Relaxed structures from a DFT study of an adlayer of iPr-dad on Co/Si-terminated CoSi2(110)

They can include metastable forms and reference structures, such as a clean host or a free molecule. Learned potentials proposed many of the starting structures, and made any amorphous part.

A slab (C40Co40H80N10Si80), relaxed in rev-vdW-DF2 with the first 72 atoms held:
250
Lattice="13.1029 0 0 -4.3676 12.3535 0 0 0 27.5" pbc="T T F"
Co 0 0 6
Co 6.551 0 6
Si 2.184 0.772 6
Si 8.735 0.772 6
Si 0 2.316 6
Si 6.551 2.316 6
Co 2.184 3.088 6
Co 8.735 3.088 6
Si 4.368 3.861 6
Si 10.919 3.861 6
Si 2.184 5.405 6
Si 8.735 5.405 6
Co -2.184 6.177 6
Co 4.368 6.177 6
Si 0 6.949 6
Si 6.551 6.949 6
Si -2.184 8.493 6
Si 4.368 8.493 6
Co 0 9.265 6
Co 6.552 9.265 6
Si 2.184 10.037 6
Si 8.735 10.037 6
Si 0 11.581 6
Si 6.551 11.581 6
Co 3.276 0 7.891
Co 9.827 0 7.891
Si 5.46 0.772 7.891
Si 12.011 0.772 7.891
Si 3.276 2.316 7.891
Si 9.827 2.316 7.891
Co -1.092 3.088 7.891
Co 5.459 3.088 7.891
Si 1.092 3.861 7.891
Si 7.643 3.861 7.891
Si -1.092 5.405 7.891
Si 5.46 5.405 7.891
Co 1.092 6.177 7.891
Co 7.643 6.177 7.891
Si 3.276 6.949 7.891
Si 9.827 6.949 7.891
Si 1.092 8.493 7.891
Si 7.643 8.493 7.891
Co -3.276 9.265 7.891
Co 3.276 9.265 7.891
Si -1.092 10.037 7.891
Si 5.46 10.037 7.891
Si -3.276 11.581 7.891
Si 3.276 11.581 7.891
Co 0 0 9.783
Co 6.551 0 9.783
Si 2.184 0.772 9.783
Si 8.735 0.772 9.783
Si 0 2.316 9.783
Si 6.551 2.316 9.783
Co 2.184 3.088 9.783
Co 8.735 3.088 9.783
Si 4.368 3.861 9.783
Si 10.919 3.861 9.783
Si 2.184 5.405 9.783
Si 8.735 5.405 9.783
Co -2.184 6.177 9.783
Co 4.368 6.177 9.783
Si 0 6.949 9.783
Si 6.551 6.949 9.783
Si -2.184 8.493 9.783
Si 4.368 8.493 9.783
Co 0 9.265 9.783
Co 6.552 9.265 9.783
Si 2.184 10.037 9.783
Si 8.735 10.037 9.783
Si 0 11.581 9.783
Si 6.551 11.581 9.783
Si 7.712 8.454 11.535
Si 3.323 2.36 11.608
Co 5.495 3.041 11.559
Si 1.035 3.881 11.594
Si 5.423 5.326 11.629
Si -1.064 5.414 11.593
Si 9.795 6.901 11.599
Si 3.248 7.005 11.579
Si -1.097 10.096 11.63
Si -3.267 11.562 11.63
Co 3.259 0.045 11.707
Si 5.456 0.739 11.668
Si 12.007 0.8 11.673
Si 7.646 3.834 11.676
Co 1.142 6.215 11.722
Co -3.228 9.229 11.722
Si 5.479 10.021 11.73
Si 9.76 2.306 11.798
Co 11.952 3.106 11.758
Co 7.548 6.198 11.823
Si 1.041 8.589 11.76
Co 3.249 9.278 11.771
Si 3.259 11.588 11.752
Co 5.48 12.322 11.84
Co 2.266 3.392 13.429
Si 8.846 5.341 13.404
Co 3.957 5.882 13.417
Co 10.918 6.088 13.405
Si -0.172 7.059 13.371
Si 4.47 8.266 13.388
Co 6.69 8.938 13.387
Co 0.169 0.116 13.477
Si 2.229 1.09 13.457
Si 6.494 2.312 13.483
Si 0.153 2.426 13.525
Si 4.497 3.719 13.48
Si 8.748 10.088 13.485
Co 6.445 0.029 13.554
Si -2.276 8.278 13.572
Co -0.232 9.43 13.585
Si 6.757 11.438 13.571
Si 8.724 0.766 13.684
Co 8.57 3.11 13.678
Si 10.853 3.792 13.692
Si 6.227 6.576 13.713
Si 2.09 10.033 13.68
Si -0.102 11.696 13.663
Si 1.718 5.524 13.889
N 2.841 0.097 14.934
C -2.891 11.844 14.877
N -1.984 9.424 14.959
C -3.114 10.355 14.979
C 3.628 8.238 15.104
C 3.235 6.731 15.162
N 2.655 9.294 15.248
H 5.275 10.467 15.204
N 9.222 0.152 15.282
C 5.839 11.424 15.308
N 10.619 3.515 15.44
H 8.385 7.19 15.397
H 6.593 8.889 15.412
H 9.004 4.869 15.491
N 6.573 6.215 15.524
N 1.885 6.334 15.455
H 5.006 1.587 15.558
H -3.549 12.35 15.605
C 9.211 3.768 15.65
H 5.356 4.569 15.718
H 6.729 0.334 15.807
H -0.539 4.022 15.823
H 3.968 6.193 15.8
H 4.441 8.362 15.833
H 0.512 8.463 15.814
H 7.052 2.068 15.935
H 3.593 2.589 15.881
H 9.392 10.183 15.886
H 1.708 3.617 16.005
H -0.731 7.207 15.951
C 4.173 1.737 16.25
C 7.578 7.109 16.156
H 0.806 10.879 16.196
C 3.299 0.51 16.322
C 5.777 5.418 16.273
C -1.505 9.156 16.348
H 3.379 10.973 16.259
C 7.241 1.105 16.42
C 11.67 3.804 16.44
C -0.384 8.158 16.369
C 7.005 8.481 16.361
C 8.738 0.805 16.527
C 2.783 10.088 16.514
H 9.287 1.742 16.567
H 0.401 5.608 16.632
C 6.572 11.232 16.628
H 12.237 1.722 16.697
C 1.489 5.67 16.713
H -1.994 5.885 16.675
H 7.793 9.157 16.698
H -1.157 10.129 16.736
H -0.468 12.024 16.694
H 7.462 4.078 16.82
C 2.044 4.255 16.838
H 3.141 4.282 16.828
H 10.056 7.751 16.767
C 8.482 3.662 16.941
H 1.452 1.481 16.967
C 1.441 10.575 17.036
H 6.203 8.424 17.11
N 7.657 11.737 17.068
H 4.574 1.979 17.247
C 2.168 0.721 17.311
C 11.971 2.599 17.304
C -1.756 5.017 17.303
H 9.123 6.081 17.301
C -2.598 8.617 17.257
H 6.022 10.535 17.271
H 6.757 1.129 17.406
H -0.11 7.98 17.415
C 8.178 6.596 17.471
H 9.716 9.336 17.499
H -2.745 12.147 17.515
C 5.332 5.5 17.636
H 4.582 9.363 17.591
H 0.926 9.795 17.608
H 3.194 8.295 17.686
C 3.488 9.343 17.652
H 1.588 11.439 17.7
H 1.729 3.792 17.786
C 9 0.172 17.899
H 11.091 2.359 17.917
H -0.298 2.834 17.984
H 4.864 4.553 17.96
H 10.504 4.783 17.959
H -0.908 5.273 17.956
H 7.514 5.926 18.003
C 1.844 6.405 17.999
H 1.505 7.442 18.02
H 4.358 11.474 17.985
N 8.896 3.313 18.109
H 10.031 0.31 18.227
H 2.928 6.388 18.156
H 8.359 7.439 18.151
H -2.163 8.28 18.211
H 2.605 1.072 18.259
H 9.066 10.913 18.336
N 5.399 6.532 18.427
C 8.063 11.361 18.454
H 8.382 0.723 18.609
H 3.207 9.8 18.614
H 7.089 9.386 18.737
H 1.377 5.879 18.847
H 0.168 0.991 18.869
H 7.188 4.243 18.957
C 7.21 10.352 19.238
C 12.619 0.25 19.334
C 8.08 3.665 19.274
H 6.879 1.838 19.478
H 6.212 10.75 19.476
H 11.655 0.733 19.553
H 3.588 4.667 19.678
H 9.24 5.474 19.721
C 4.882 6.448 19.791
H 4.016 7.141 19.831
C 7.573 2.457 20.067
C 8.941 4.534 20.203
H 7.717 10.158 20.196
H 5.231 4.347 20.289
C 4.407 5.078 20.286
H 8.7 12.297 20.291
H 8.41 1.829 20.407
H 6.231 8.037 20.412
H 9.854 3.982 20.474
H 6.84 6.399 20.746
C 5.94 7.03 20.738
H 7.03 2.807 20.958
H 8.395 4.776 21.127
H 4.038 5.172 21.317
H 5.548 7.092 21.765
